Relaxed structures: amorphous Fe71B15Co14

A learned potential made each cell by melting and quenching, and DFT then relaxed it at 0 K.

A cell of the glass, with its volume free (B16Co14Fe73), relaxed in r2SCAN:
103
Lattice="10.3465 0 0 0 10.3465 0 0 0 10.3465" pbc="T T T"
Fe 3.684 2.1 -0.001
Fe 0.943 2.089 0.124
Fe 7.981 9.53 0.078
B 4.413 10.164 0.11
Fe 4.473 4.422 0.252
Co 6.044 0.916 0.399
Fe 8.039 4.29 0.526
B 6.072 3.018 0.588
Fe 7.422 7.235 0.679
Fe 3.506 8.498 0.856
B 9.399 2.715 0.961
B 9.194 6.061 1.044
Fe 5.068 6.645 0.957
Fe 2.448 6.17 1.212
Fe 9.837 8.236 1.323
Fe 9.339 0.641 1.381
Co 2.55 3.615 1.414
Fe 0.269 4.351 1.385
Co 1.274 10.286 1.494
Fe 5.764 9.093 1.721
B 7.375 0.248 1.793
Fe 7.509 2.275 1.763
B 2.367 1.662 1.876
Fe 3.854 0.31 2.065
Fe 6.289 4.596 2.137
Fe 4.806 2.597 2.234
B 3.804 7.254 2.522
Fe 0.463 2.199 2.6
Fe 1.747 8.375 2.62
B 1.898 4.899 2.798
Fe 0.222 6.207 2.788
Fe 8.156 6.28 2.769
Fe 4.058 5.132 2.879
Fe 7.889 8.908 2.934
Co 5.913 7.075 3.075
Co 8.817 3.774 3.292
Fe 6.184 0.675 3.38
B 6.689 2.943 3.427
Fe 10.225 10.023 3.358
Fe 2.614 3.034 3.643
Fe 8.546 1.371 3.821
Fe 3.783 8.883 3.781
Fe 2.009 0.559 3.951
Fe 2.489 6.551 3.986
Co 9.781 7.913 4.111
Fe 4.234 1.19 4.43
Fe 0.739 4.347 4.416
Fe 4.885 3.564 4.523
Fe 6.962 4.862 4.551
Co 7.484 7.384 4.846
Fe 0.263 2.029 5.027
Fe 9.21 5.687 5.024
Fe 5.639 8.836 5.082
Co 1.571 8.868 5.088
Fe 5.018 6.247 5.156
Fe 6.921 2.322 5.299
Co 7.737 9.955 5.304
B 5.845 0.585 5.635
Fe 3.012 4.913 5.736
Fe 0.951 6.622 5.725
Fe 10.035 10.169 5.731
Fe 2.553 2.384 5.886
B 1.55 0.527 6.128
B 8.714 1.37 6.058
Fe 8.938 3.513 6.109
Fe 3.229 7.557 6.266
Fe 3.606 10.104 6.263
Fe 9.372 7.952 6.489
B 7.286 8.362 6.575
Co 4.774 2.06 6.7
Fe 5.755 4.316 6.784
Fe 7.487 6.065 6.805
Fe 1.027 3.988 6.905
B 4.126 5.749 7.272
Fe 5.997 9.747 7.305
Fe 5.401 7.43 7.352
Fe 7.12 1.628 7.475
Fe 10.211 1.683 7.63
Fe 9.867 5.745 7.57
Fe 1.209 9.231 7.557
Fe 8.611 10.032 7.83
Fe 2.386 1.226 7.976
Fe 3.576 3.775 8.042
Fe 1.832 6.456 7.998
Fe 7.8 3.921 8.188
Co 7.472 7.913 8.523
Fe 3.545 8.9 8.49
B 1.451 2.879 8.586
Fe 4.729 0.792 8.656
B 6.823 0.15 9.015
Co 5.763 2.996 9.007
Fe 9.721 8.038 9.005
Fe 6.027 5.687 9.054
Fe 9.958 3.71 9.257
Co 8.45 5.914 9.314
Fe 3.754 6.563 9.294
Fe 0.026 10.266 9.595
Fe 8.331 1.741 9.66
Fe 2.031 4.508 9.657
Co 5.586 8.583 9.665
Fe 2.469 0.071 9.97
Fe 0.376 6.099 10.118
Fe 1.522 8.197 10.075

A cell of the glass, with its volume free (B16Co14Fe73), relaxed in r2SCAN:
103
Lattice="10.3646 0 0 0 10.3646 0 0 0 10.3646" pbc="T T T"
Fe 6.439 3.613 0.107
Fe 0.691 7.478 0.077
Fe 10.105 0.894 0.244
Fe 4.037 3.165 0.242
Fe 8.325 2.323 0.478
Fe 7.122 7.507 0.596
Fe 8.766 5.207 0.665
Fe 2.995 7.064 0.705
Fe 2.516 9.413 0.835
B 6.658 5.324 1.118
Fe 5.123 9.201 1.435
Fe 7.803 9.791 1.388
Co 10.277 9.379 1.544
Fe 6.33 1.583 1.59
Co 0.883 5.593 1.594
Fe 3.903 0.922 1.713
Fe 0.085 3.224 1.769
Fe 5.208 6.658 1.767
Fe 1.386 0.906 2.011
Fe 9.102 7.361 1.999
Fe 2.582 2.905 2.177
Fe 3.201 5.288 2.24
Co 7.863 3.632 2.33
Fe 5.309 4.049 2.314
Fe 1.469 7.906 2.549
Fe 9.091 1.206 2.616
B 2.771 9.731 2.963
Fe 7.244 5.752 3.054
Fe 3.838 7.854 3.247
B 1.421 4.357 3.256
Fe 9.783 5.262 3.327
Fe 6.577 8.034 3.324
Fe 6.716 0.119 3.451
B 7.183 2.165 3.506
Co 8.74 9.064 3.623
Fe 4.944 1.977 3.654
Fe 0.572 10.08 3.798
Fe 0.723 2.412 4.027
B 8.396 7.03 4.117
Fe 2.74 1.069 4.208
Fe 4.843 5.871 4.226
Fe 3.237 3.76 4.312
Fe 2.214 6.139 4.262
Fe 0.09 7.447 4.419
Co 4.599 9.845 4.369
Co 6.385 3.961 4.513
Fe 8.769 3.157 4.647
Fe 2.255 8.821 4.921
Fe 8.949 0.811 4.963
B 5.38 8.086 4.983
Fe 6.643 1.556 5.431
Fe 0.78 4.53 5.353
Co 8.702 5.382 5.372
B 9.747 9.353 5.373
Fe 6.643 6.623 5.688
Fe 7.137 9.432 5.746
B 10.233 2.22 5.971
Fe 3.773 7.302 6.005
Fe 4.648 2.677 6.062
B 5.329 4.717 6.105
Fe 0.918 0.314 6.197
Fe 2.052 2.428 6.217
Fe 8.898 7.616 6.175
Fe 3.699 0.375 6.437
B 0.563 8.552 6.363
Fe 3.287 4.771 6.524
Co 1.448 6.689 6.457
Co 7.163 3.876 6.708
B 10.149 5.745 6.896
Fe 8.343 1.815 7.074
Co 9.699 3.819 7.111
Fe 5.193 8.845 7.125
Fe 9.205 9.774 7.395
Fe 2.406 8.799 7.454
Fe 5.94 0.809 7.597
Co 8.349 5.833 7.742
Fe 5.156 6.116 7.674
B 2.158 0.684 7.897
Fe 1.508 4.113 7.96
Fe 0.257 1.671 8.123
Fe 3.446 2.344 8.203
Fe 10.222 7.598 8.171
Fe 7.347 8.023 8.172
Fe 5.433 3.726 8.255
Fe 2.632 6.447 8.547
B 3.525 4.493 8.681
B 6.893 2.263 8.774
Fe 8.279 3.725 8.909
Fe 0.916 9.811 9.121
Fe 3.72 10.17 9.113
Fe 8.177 0.647 9.154
Co 10.326 5.467 9.165
Fe 6.797 5.793 9.386
Fe 4.661 7.848 9.398
B 2.485 8.332 9.443
B 8.726 6.872 9.572
Fe 6.272 9.603 9.675
Co 0.032 3.221 9.797
Co 5.314 1.399 9.863
Fe 8.975 8.878 9.921
Fe 2.09 1.658 10.098
Fe 4.582 5.419 10.213
Fe 2.097 4.56 10.305
